Relaxed structures: Fm-3m ErSb(100) on Fm-3m SrS(100)

1 cell of ErSb(100) on 1 of SrS(100), with [01-1] along [011]; the film is strained by −1.6% and −1.6% in the plane and +0.5% along its normal. The learned potential PET-MAD placed the film on the substrate, for up to three pairs of terminations. DFT then relaxed up to 6 Å on each side of the interface, with the rest of the substrate held and the rest of the film rigid, and the same atoms of each slab alone.

The interface (4 Er, 6 S, 4 Sb and 6 Sr atoms), relaxed in r2SCAN+rVV10:
20
Lattice="4.2603 0 0 0 4.2603 0 0 0 40.96" pbc="T T F"
S 0.004 0.003 6.699
Sr 2.134 2.133 6.745
Sr 0.005 0.004 9.687
S 2.133 2.134 9.703
S 0 0 12.709
Sr 2.13 2.13 12.709
Sr 0 0 15.722
S 2.13 2.13 15.722
Sr 2.13 2.129 18.744
S 0 4.259 18.717
Sr 4.26 4.258 21.69
S 2.13 2.128 21.812
Er 2.13 2.127 24.719
Sb 0 4.257 24.85
Sb 2.13 2.126 27.872
Er 0 4.256 27.884
Sb 4.26 4.256 30.913
Er 2.131 2.125 31
Er 4.257 4.258 33.916
Sb 2.128 2.127 34.207

The strained slab of Fm-3m ErSb(100) alone (4 Er and 4 Sb atoms), relaxed in r2SCAN+rVV10:
8
Lattice="4.2603 0 0 0 4.2603 0 0 0 23.04" pbc="T T F"
Sb 4.258 4.256 6.788
Er 2.128 2.126 7.054
Er 4.26 4.253 9.935
Sb 2.13 2.123 10.044
Sb 0.001 4.249 13.025
Er 2.132 2.118 13.113
Er 4.259 4.251 16.028
Sb 2.13 2.12 16.319
